Relaxed crystal structures

FeTa2Te6 (P4/mmm), relaxed in r2SCAN+rVV10:
{"group": "P4/mmm", "cell": {"a": 3.352, "c": 20.431}, "sites": [["Fe", "1a", 0, 0, 0], ["Ta", "2h", 0.5, 0.5, 0.3184], ["Te", "2g", 0, 0, 0.2356], ["Te", "2g", 0, 0, 0.4027], ["Te", "2h", 0.5, 0.5, 0.078]]}

FeTa2Te6 (C2/m), relaxed in r2SCAN+rVV10:
{"group": "C2/m", "cell": {"a": 19.479, "b": 3.696, "c": 9.344, "beta": 134.7}, "sites": [["Fe", "2a", 0, 0, 0], ["Ta", "4i", 0.642, 0, 0.9927], ["Te", "4i", 0.6427, 0, 0.2752], ["Te", "4i", 0.2959, 0, 0.2157], ["Te", "4i", -0.0071, 0, 0.2912]]}

FeTa2Te6 (C2/m), relaxed in r2SCAN+rVV10:
{"group": "C2/m", "cell": {"a": 14.004, "b": 3.634, "c": 19.172, "beta": 94.91}, "sites": [["Fe", "4i", 0.7618, 0, 0.0575], ["Ta", "4i", 0.2642, 0, 0.1688], ["Ta", "4i", 0.7373, 0, 0.3855], ["Te", "4i", 0.1308, 0, 0.0534], ["Te", "4i", 0.9073, 0, 0.1489], ["Te", "4i", 0.3479, 0, 0.3106], ["Te", "4i", 0.6448, 0, 0.2366], ["Te", "4i", 0.3492, 0, 0.4777], ["Te", "4i", 0.0853, 0, 0.3793]]}

FeTa2Te6 (C2/m), relaxed in r2SCAN+rVV10:
{"group": "C2/m", "cell": {"a": 14.347, "b": 10.882, "c": 6.508, "beta": 110.65}, "sites": [["Fe", "4i", 0.2557, 0, 0.1865], ["Ta", "8j", 0.2571, 0.34, 0.1933], ["Te", "4i", 0.3547, 0, 0.6536], ["Te", "8j", 0.3521, 0.3386, 0.6619], ["Te", "4i", 0.9025, 0, 0.1887], ["Te", "8j", 0.3965, 0.1636, 0.1988]]}

FeTa2Te6 (P21/m), relaxed in r2SCAN+rVV10:
{"group": "P2_1/m", "cell": {"a": 7.73, "b": 3.643, "c": 18.222, "beta": 106.01}, "sites": [["Fe", "2e", 0.9544, 0.75, 0.0515], ["Ta", "2e", 0.8987, 0.25, 0.1611], ["Ta", "2e", 0.827, 0.75, 0.3834], ["Te", "2e", 0.1943, 0.25, 0.1031], ["Te", "2e", 0.6484, 0.75, 0.0828], ["Te", "2e", 0.669, 0.25, 0.2629], ["Te", "2e", 0.0745, 0.75, 0.2782], ["Te", "2e", 0.5968, 0.25, 0.427], ["Te", "2e", 0.1169, 0.25, 0.4448]]}

FeTa2Te6 (C2/m), relaxed in r2SCAN+rVV10:
{"group": "C2/m", "cell": {"a": 14.369, "b": 3.468, "c": 10.856, "beta": 95.86}, "sites": [["Fe", "2a", 0, 0, 0], ["Ta", "4i", 0.572, 0, 0.2519], ["Te", "4i", 0.921, 0, 0.2081], ["Te", "4i", 0.1694, 0, 0.1123], ["Te", "4i", 0.131, 0, 0.4413]]}

FeTa2Te6 (C2/m), relaxed in r2SCAN+rVV10:
{"group": "C2/m", "cell": {"a": 19.716, "b": 3.599, "c": 7.663, "beta": 111.9}, "sites": [["Fe", "2a", 0, 0, 0], ["Ta", "4i", 0.6497, 0, 0.0557], ["Te", "4i", 0.0699, 0, 0.7737], ["Te", "4i", 0.1186, 0, 0.2984], ["Te", "4i", 0.2697, 0, 0.2016]]}

FeTa2Te6 (C2/m), relaxed in r2SCAN+rVV10:
{"group": "I2/m", "cell": {"a": 14.347, "b": 3.647, "c": 19.095, "beta": 103.19}, "sites": [["Fe", "4i", 0.7597, 0, 0.8062], ["Ta", "4i", 0.2693, 0, 0.4195], ["Ta", "4i", 0.7424, 0, 0.1349], ["Te", "4i", 0.1292, 0, 0.2926], ["Te", "4i", 0.9101, 0, 0.91], ["Te", "4i", 0.3518, 0, 0.5716], ["Te", "4i", 0.6515, 0, 0.9754], ["Te", "4i", 0.3517, 0, 0.741], ["Te", "4i", 0.0913, 0, 0.6097]]}

FeTa2Te6 (C2/m), relaxed in r2SCAN+rVV10:
{"group": "C2/m", "cell": {"a": 13.969, "b": 3.656, "c": 38.272, "beta": 94.32}, "sites": [["Fe", "4i", 0.2233, 0, 0.1064], ["Fe", "4i", 0.7545, 0, 0.166], ["Ta", "4i", 0.7258, 0, 0.051], ["Ta", "4i", 0.255, 0, 0.2209], ["Ta", "4i", 0.7277, 0, 0.3292], ["Ta", "4i", 0.256, 0, 0.4435], ["Te", "4i", 0.3527, 0, 0.021], ["Te", "4i", 0.0817, 0, 0.06], ["Te", "4i", 0.8559, 0, 0.1106], ["Te", "4i", 0.1219, 0, 0.1623], ["Te", "4i", 0.8986, 0, 0.2115], ["Te", "4i", 0.3391, 0, 0.2914], ["Te", "4i", 0.6352, 0, 0.2551], ["Te", "4i", 0.3404, 0, 0.3742], ["Te", "4i", 0.0757, 0, 0.3269], ["Te", "4i", 0.6432, 0, 0.3993], ["Te", "4i", 0.9081, 0, 0.4449], ["Te", "4i", 0.65, 0, 0.4835]]}

FeTa2Te6 (P-1), relaxed in r2SCAN+rVV10:
{"group": "P-1", "cell": {"a": 7.313, "b": 7.259, "c": 10.071, "alpha": 90.15, "beta": 107.01, "gamma": 90.03}, "sites": [["Fe", "2i", 0.623, 0.8759, 0.1019], ["Ta", "2i", 0.8325, 0.1196, 0.3056], ["Ta", "2i", 0.8266, 0.6351, 0.3069], ["Te", "2i", 0.4461, 0.1431, 0.1722], ["Te", "2i", 0.4522, 0.611, 0.1752], ["Te", "2i", 0.9894, 0.8724, 0.1619], ["Te", "2i", 0.959, 0.3746, 0.1576], ["Te", "2i", 0.2231, 0.1251, 0.4899], ["Te", "2i", 0.2245, 0.6253, 0.4966]]}

FeTa2Te6 (C2/m), no spin, relaxed in r2SCAN+rVV10:
{"group": "C2/m", "cell": {"a": 13.933, "b": 3.588, "c": 19.056, "beta": 93.78}, "sites": [["Fe", "4i", 0.7631, 0, 0.0613], ["Ta", "4i", 0.2688, 0, 0.1665], ["Ta", "4i", 0.7384, 0, 0.3847], ["Te", "4i", 0.1402, 0, 0.0437], ["Te", "4i", 0.9124, 0, 0.1457], ["Te", "4i", 0.3512, 0, 0.3083], ["Te", "4i", 0.6464, 0, 0.2357], ["Te", "4i", 0.3497, 0, 0.4768], ["Te", "4i", 0.085, 0, 0.3796]]}

FeTa2Te6 (C2/m), no spin, relaxed in r2SCAN+rVV10:
{"group": "C2/m", "cell": {"a": 14.09, "b": 10.8, "c": 6.431, "beta": 107}, "sites": [["Fe", "4i", 0.2557, 0, 0.1982], ["Ta", "8j", 0.2559, 0.3367, 0.1925], ["Te", "4i", 0.3524, 0, 0.624], ["Te", "8j", 0.3543, 0.3403, 0.6486], ["Te", "4i", 0.896, 0, 0.1516], ["Te", "8j", 0.3953, 0.16, 0.1809]]}

FeTa2Te6 (C2/m), relaxed in r2SCAN+rVV10:
{"group": "C2/m", "cell": {"a": 15.485, "b": 3.636, "c": 17.533, "beta": 109.09}, "sites": [["Fe", "4i", 0.1573, 0, 0.3998], ["Ta", "4i", 0.1828, 0, 0.9382], ["Ta", "4i", 0.4727, 0, 0.7177], ["Te", "4i", 0.0114, 0, 0.1545], ["Te", "4i", 0.0194, 0, 0.6213], ["Te", "4i", 0.2923, 0, 0.6863], ["Te", "4i", 0.3329, 0, 0.1904], ["Te", "4i", 0.3339, 0, 0.49], ["Te", "4i", 0.3691, 0, 0.9654]]}
